Relaxed crystal structures

Th2Cu2Tl (Cmmm), relaxed in r2SCAN:
{"group": "Cmmm", "cell": {"a": 4.369, "b": 14.215, "c": 3.753}, "sites": [["Th", "4i", 0, 0.1352, 0], ["Cu", "4j", 0, 0.2978, 0.5], ["Tl", "2c", 0.5, 0, 0.5]]}

ThCu2Ge2 (C2/m), relaxed in r2SCAN:
{"group": "C2/m", "cell": {"a": 10.765, "b": 4.183, "c": 4.216, "beta": 112.26}, "sites": [["Th", "2a", 0, 0, 0], ["Cu", "4i", 0.2483, 0, 0.7933], ["Ge", "4i", 0.3742, 0, 0.4116]]}
